Relaxed structures from a DFT study of an O vacancy holding one H in amorphous In-Sn oxide (In:Sn = 9:1)

They can include metastable forms and reference structures, such as a clean host or a free molecule. Learned potentials proposed many of the starting structures, and made any amorphous part.

A periodic cell (HIn54O92Sn6, charge +1), relaxed in HSE06:
153
Lattice="12.6583 0 0 0 12.6583 0 0 0 12.6583" pbc="T T T"
O 9.756 3.483 0.01
O 12.543 1.717 0.088
O 6.549 9.233 0.081
O 10.135 9.323 0.088
O 2.65 0.106 0.35
O 11.218 6.417 0.289
O 3.786 9.97 0.292
In 8.282 10.326 0.313
O 3.103 3.204 0.548
Sn 5.096 3.101 0.612
O 8.887 12.247 0.574
O 3.878 6.351 0.92
In 4.521 11.971 0.866
In 11.16 0.413 1.115
O 7.311 3.123 1.058
In 9.425 7.538 1.052
In 7.498 1.007 1.205
O 5.383 1.211 1.208
In 2.232 4.983 1.271
In 1.728 1.651 1.446
In 11.993 9.593 1.389
In 2.722 8.21 1.472
O 1.376 9.863 1.575
O 1.028 6.706 1.728
O 6.639 6.902 1.943
In 9.313 3.745 2.006
O 11.586 4.108 2.089
O 8.353 9.127 2.145
O 6.035 11.242 2.068
In 6.088 9.094 2.187
O 11.253 11.316 2.231
O 9.762 1.616 2.264
Sn 11.839 6.131 2.321
O 5.105 4.091 2.444
O 9.579 5.909 2.368
O 11.137 8.082 2.529
O 0.044 1.004 2.699
O 1.581 3.426 2.658
In 4.766 6.203 2.85
O 4.257 8.337 2.924
H 1.611 10.755 3.248
O 7.104 1.137 3.33
O 2.835 5.778 3.648
In 7.974 6.266 3.646
In 12.385 2.824 3.758
In 6.322 3.027 3.81
O 8.177 4.111 3.773
In 6.314 11.913 4.044
In 9.233 0.782 4.081
In 8.744 9.702 4.116
O 1.461 11.273 4.079
In 12.078 11.787 4.06
In 3.152 0.528 4.316
O 12.304 6.209 4.276
O 6.557 9.582 4.279
In 2.868 3.826 4.381
O 8.329 11.659 4.448
O 6.089 6.237 4.46
O 4.392 2.41 4.573
O 0.629 8.663 4.724
O 9.051 7.692 4.821
In 11.306 8.004 4.782
In 1.711 6.934 4.944
O 10.699 10.086 4.857
O 11.265 0.781 4.989
O 11.031 3.867 5.005
O 4.559 11.728 5.067
O 1.127 3.254 5.332
O 8.509 1.826 5.601
In 5.158 8.98 5.607
In 9.139 3.762 5.765
O 6.401 3.656 5.94
In 1.479 10.087 5.862
O 3.122 8.57 5.951
O 3.936 5.124 6.067
Sn 5.901 5.569 6.319
O 3.123 1.022 6.541
O 8.159 5.513 6.543
O 12.445 11.389 6.478
In 12.487 4.345 6.586
In 4.941 2.34 6.654
O 1.155 6.162 6.806
O 6.24 7.546 6.811
Sn 11.606 0.63 7.019
O 6.151 0.685 6.992
In 8.779 7.514 6.985
O 10.946 8.069 6.951
In 10.635 10.285 7.058
O 8.655 9.618 7.334
In 4.433 12.055 7.272
O 11.626 2.53 7.387
O 4.947 9.998 7.447
O 9.895 12.356 7.358
In 8.186 1.038 7.47
O 2.503 11.015 7.472
O 8.932 3.051 7.835
In 2.897 5.249 7.843
O 1.091 8.97 8.022
O 11.276 5.311 8.06
Sn 3.182 9.107 8.06
In 2.156 1.898 8.183
O 3.947 3.206 8.229
O 1.337 3.851 8.209
In 12.42 7.16 8.274
O 5.837 5.347 8.419
O 0.412 0.495 8.455
O 3.751 7.218 8.47
In 7.789 4.607 8.575
In 0.815 11.066 8.78
O 8.131 6.924 8.935
In 7.825 10.526 8.942
In 5.996 7.466 8.961
O 4.232 0.417 9.149
In 10.664 3.407 9.059
O 11.474 10.501 9.087
O 7.703 12.578 9.24
O 6.819 3.018 9.715
O 6.397 9.371 9.685
O 10.516 1.38 9.891
O 0.948 6.511 9.924
In 4.916 3.849 10.026
O 3.232 5.067 10.103
O 3.259 9.397 10.076
O 9.141 4.605 10.204
In 6.068 0.854 10.274
O 1.776 1.983 10.309
In 1.31 4.208 10.328
O 11.036 7.89 10.272
In 9.442 6.642 10.529
In 3.079 7.144 10.549
O 12.071 3.432 10.554
In 12.475 1.042 10.652
O 8.996 10.628 10.717
O 1.485 11.753 10.659
Sn 10.935 9.961 10.932
In 9.286 0.139 10.952
In 3.174 0.552 10.985
O 5.152 7.377 10.965
O 4.712 2.159 11.323
In 5.097 9.743 11.25
O 5.147 11.905 11.475
O 7.683 1.306 11.648
In 7.938 3.434 11.618
O 11.238 12.044 11.702
In 0.136 7.103 11.79
O 12.579 9.414 11.933
O 5.918 4.545 11.951
O 2.041 7.953 12.115
In 1.891 10.237 12.055
O 8.24 6.777 12.174
O 0.87 4.929 12.284
In 11.774 3.767 12.596
In 6.154 6.583 12.578

A periodic cell (HIn54O92Sn6, charge +1), relaxed in r2SCAN:
153
Lattice="12.6583 0 0 0 12.6583 0 0 0 12.6583" pbc="T T T"
O 12.447 1.804 0.023
O 9.697 3.541 0.069
O 6.374 8.972 0.119
O 10.052 9.363 0.112
In 8.021 10.346 0.14
O 3.607 10.18 0.165
O 2.753 0.217 0.29
O 11.222 6.418 0.304
O 3.115 3.288 0.398
O 8.902 12.172 0.597
Sn 5.102 3.088 0.667
H 0.232 11.936 0.69
In 4.672 11.958 0.751
O 3.973 6.331 0.914
In 11.129 0.279 0.976
In 1.651 1.844 1.149
In 9.374 7.546 1.067
In 7.554 0.971 1.206
O 7.254 3.096 1.179
In 2.244 5.082 1.207
O 5.378 1.191 1.283
In 2.672 8.305 1.435
In 11.865 9.646 1.452
O 1.262 9.836 1.733
O 1.059 6.708 1.912
O 6.684 6.821 1.998
In 9.383 3.7 2.089
O 11.636 4.096 2.085
O 8.296 9.156 2.098
O 6.012 11.175 2.115
In 6.096 9.03 2.25
O 9.884 1.566 2.26
O 9.608 5.882 2.387
Sn 11.821 6.138 2.355
O 11.099 11.363 2.425
O 1.66 3.465 2.589
O 4.958 3.986 2.583
O 11.072 8.082 2.565
O 0.361 1.053 2.657
In 4.767 6.201 2.857
O 4.211 8.34 2.894
O 7.178 1.035 3.327
In 12.454 2.806 3.712
In 6.351 2.892 3.749
O 2.903 5.795 3.746
In 7.977 6.215 3.668
O 8.177 4.064 3.787
In 12.501 11.969 3.777
In 9.397 0.597 4.047
In 8.789 9.671 4.075
In 6.356 11.849 4.076
In 2.945 3.801 4.298
O 12.293 6.218 4.341
O 6.584 9.536 4.308
O 1.734 11.663 4.437
O 4.237 2.115 4.525
O 6.058 6.217 4.48
O 0.616 8.787 4.648
O 8.34 11.601 4.576
In 3.145 0.382 4.807
In 1.691 7.04 4.833
O 9.028 7.639 4.827
In 11.301 8.028 4.825
O 11.445 0.746 4.893
O 11.052 3.852 4.901
O 10.654 10.025 4.939
O 4.652 11.662 5.203
O 1.219 3.147 5.321
O 8.645 1.725 5.534
In 5.186 8.937 5.632
In 9.171 3.694 5.73
O 6.389 3.504 5.82
O 3.128 8.59 5.923
In 1.466 10.146 5.883
O 4.01 4.747 6.111
Sn 5.95 5.459 6.294
In 12.498 4.414 6.441
O 8.125 5.43 6.507
In 4.873 2.392 6.712
O 1.195 6.197 6.712
O 12.456 11.33 6.651
O 3.166 0.959 6.81
O 6.261 7.467 6.809
Sn 11.625 0.599 6.943
In 8.738 7.478 6.972
O 10.915 8.038 6.99
O 6.107 0.732 7.097
In 10.598 10.268 7.079
O 11.702 2.532 7.287
O 9.901 12.355 7.309
In 8.187 1.005 7.414
O 8.609 9.58 7.354
O 5.029 9.914 7.503
O 2.564 11.009 7.544
In 4.54 11.979 7.485
O 8.92 3.02 7.787
In 2.903 5.263 7.804
O 11.24 5.311 7.931
O 1.084 8.959 7.983
Sn 3.179 9.064 8.029
In 1.907 2.033 8.089
O 1.26 3.986 8.158
In 12.425 7.153 8.217
O 0.401 0.529 8.435
O 3.863 3.04 8.383
O 5.803 5.234 8.367
O 3.753 7.155 8.385
In 7.795 4.567 8.6
In 0.795 11.053 8.795
O 8.111 6.835 8.924
In 5.966 7.397 8.943
In 10.69 3.423 8.956
In 7.752 10.482 8.952
O 11.447 10.479 9.123
O 7.751 12.565 9.217
O 4.456 12.573 9.521
O 10.511 1.422 9.795
O 6.823 3.018 9.769
O 6.429 9.254 9.768
O 0.921 6.534 9.886
O 3.288 9.309 10.018
In 4.899 3.819 10.075
O 3.224 5.063 10.076
O 9.186 4.575 10.199
O 1.707 2.113 10.27
In 1.268 4.315 10.315
O 11.035 7.876 10.313
In 6.185 0.749 10.43
O 12.024 3.535 10.509
In 9.434 6.621 10.534
In 3.041 7.154 10.533
In 12.435 1.065 10.595
O 8.935 10.583 10.715
O 1.392 11.946 10.653
In 9.281 0.138 10.843
In 3.089 0.711 10.877
O 5.12 7.255 10.9
Sn 10.897 9.947 10.964
In 5.022 9.694 11.232
O 4.749 2.052 11.352
O 11.148 12.066 11.579
O 7.795 1.369 11.697
In 7.921 3.507 11.662
In 0.09 7.212 11.757
O 6.031 11.613 11.774
O 5.908 4.514 12.002
O 12.583 9.474 11.985
O 8.227 6.702 12.185
O 2.036 7.744 12.196
O 0.844 4.962 12.293
In 11.692 3.893 12.542
In 1.582 10.897 12.526
In 6.117 6.638 12.595

A periodic cell (HIn54O92Sn6, charge +1), relaxed in HSE06:
153
Lattice="12.6583 0 0 0 12.6583 0 0 0 12.6583" pbc="T T T"
O 9.725 3.385 0.102
O 6.41 9.307 0.096
O 12.507 1.765 0.156
O 10.086 9.38 0.197
O 2.68 0.204 0.321
O 11.206 6.427 0.332
O 3.511 10.115 0.259
In 8.199 10.348 0.328
O 3.132 3.351 0.398
Sn 5.103 3.111 0.603
In 4.529 11.939 0.823
In 11.008 0.248 0.932
O 3.978 6.35 0.907
H 0.225 12.053 0.851
O 8.875 12.221 0.852
O 7.231 2.991 1.022
In 2.234 5.16 1.141
In 9.378 7.518 1.093
In 7.322 0.877 1.188
In 1.764 1.917 1.175
O 5.221 1.214 1.305
In 2.643 8.356 1.423
In 11.851 9.625 1.541
O 1.218 9.889 1.811
O 1.032 6.761 1.862
O 6.655 6.892 1.958
O 6.067 11.304 2.049
In 9.458 3.638 2.127
O 11.641 4.117 2.09
In 6.081 9.113 2.208
O 8.294 9.124 2.166
O 9.584 5.849 2.37
Sn 11.834 6.146 2.352
O 10.329 1.631 2.458
O 1.617 3.622 2.531
O 5.066 4.075 2.473
O 11.178 11.418 2.482
O 11.038 8.06 2.592
In 4.764 6.258 2.847
O 4.226 8.388 2.834
O 1.237 1.104 3.095
O 7.193 1.127 3.288
In 7.958 6.19 3.627
In 0.118 12.026 3.565
In 12.493 2.839 3.709
In 6.306 2.935 3.718
O 8.181 4.041 3.748
O 2.902 5.888 3.731
In 9.591 0.501 4.045
In 6.346 11.975 4.06
In 8.682 9.634 4.182
In 2.91 3.909 4.27
O 12.277 6.222 4.319
O 6.498 9.605 4.296
O 4.205 2.268 4.455
O 6.069 6.243 4.478
O 1.784 11.535 4.532
O 8.331 11.628 4.462
In 2.939 0.568 4.584
O 0.559 8.731 4.744
O 11.652 0.657 4.861
O 11.069 3.835 4.923
In 1.665 7.022 4.898
O 8.962 7.583 4.856
In 11.251 7.986 4.854
O 10.53 9.927 5.035
O 4.564 11.938 5.006
O 1.213 3.26 5.269
O 8.787 1.673 5.474
In 5.177 8.832 5.608
In 9.184 3.656 5.715
O 6.381 3.522 5.79
O 3.123 8.537 5.932
In 1.412 10.106 5.943
O 4.018 4.894 6.076
Sn 5.962 5.458 6.301
In 12.515 4.311 6.51
O 8.136 5.384 6.546
O 3.098 1.033 6.636
In 4.872 2.345 6.604
O 1.193 6.126 6.747
O 6.264 7.447 6.839
O 12.442 11.248 6.781
Sn 11.713 0.54 6.923
O 6.152 0.709 6.92
In 8.741 7.432 7.005
O 10.907 7.96 7.039
In 10.593 10.222 7.14
In 4.459 12.02 7.24
In 8.214 0.941 7.303
O 11.65 2.463 7.269
O 9.955 12.342 7.285
O 8.622 9.527 7.431
O 4.984 9.974 7.363
O 2.543 10.992 7.574
O 8.913 2.964 7.78
In 2.925 5.213 7.805
O 11.29 5.226 7.995
O 1.105 8.919 8.002
Sn 3.205 9.07 8.017
In 2.105 1.931 8.223
O 1.319 3.868 8.189
In 12.471 7.091 8.19
O 3.947 3.138 8.268
O 5.851 5.229 8.398
O 3.765 7.155 8.411
O 0.457 0.525 8.454
In 7.818 4.518 8.603
In 0.788 11.025 8.832
In 10.707 3.35 8.962
O 8.106 6.819 8.96
In 5.959 7.367 8.989
In 7.728 10.421 8.994
O 4.326 0.354 9.129
O 7.713 12.51 9.131
O 11.437 10.449 9.199
O 6.277 9.302 9.704
O 10.571 1.381 9.823
O 6.842 2.96 9.769
O 0.885 6.503 9.901
In 4.907 3.821 10.043
O 3.251 9.3 10.005
O 3.221 5.059 10.072
In 6.111 0.832 10.22
O 9.176 4.527 10.234
In 1.277 4.268 10.311
O 1.82 2.036 10.356
O 10.974 7.874 10.439
O 12.065 3.402 10.534
In 3.018 7.155 10.517
In 12.518 1.071 10.626
In 9.4 6.582 10.572
In 9.275 0.099 10.694
O 1.382 11.908 10.694
O 8.904 10.585 10.783
In 3.223 0.541 10.909
O 5.104 7.32 10.966
Sn 10.889 9.921 11.022
In 4.928 9.721 11.246
O 4.76 2.108 11.334
O 5.143 11.884 11.461
O 7.722 1.147 11.637
In 7.95 3.338 11.648
O 11.078 12.054 11.625
In 0.068 7.19 11.771
O 5.936 4.521 11.94
O 12.567 9.489 12.064
O 8.187 6.816 12.195
O 2.016 7.687 12.197
O 0.804 4.94 12.268
In 11.72 3.8 12.57
In 6.087 6.557 12.598
In 1.507 10.94 12.593
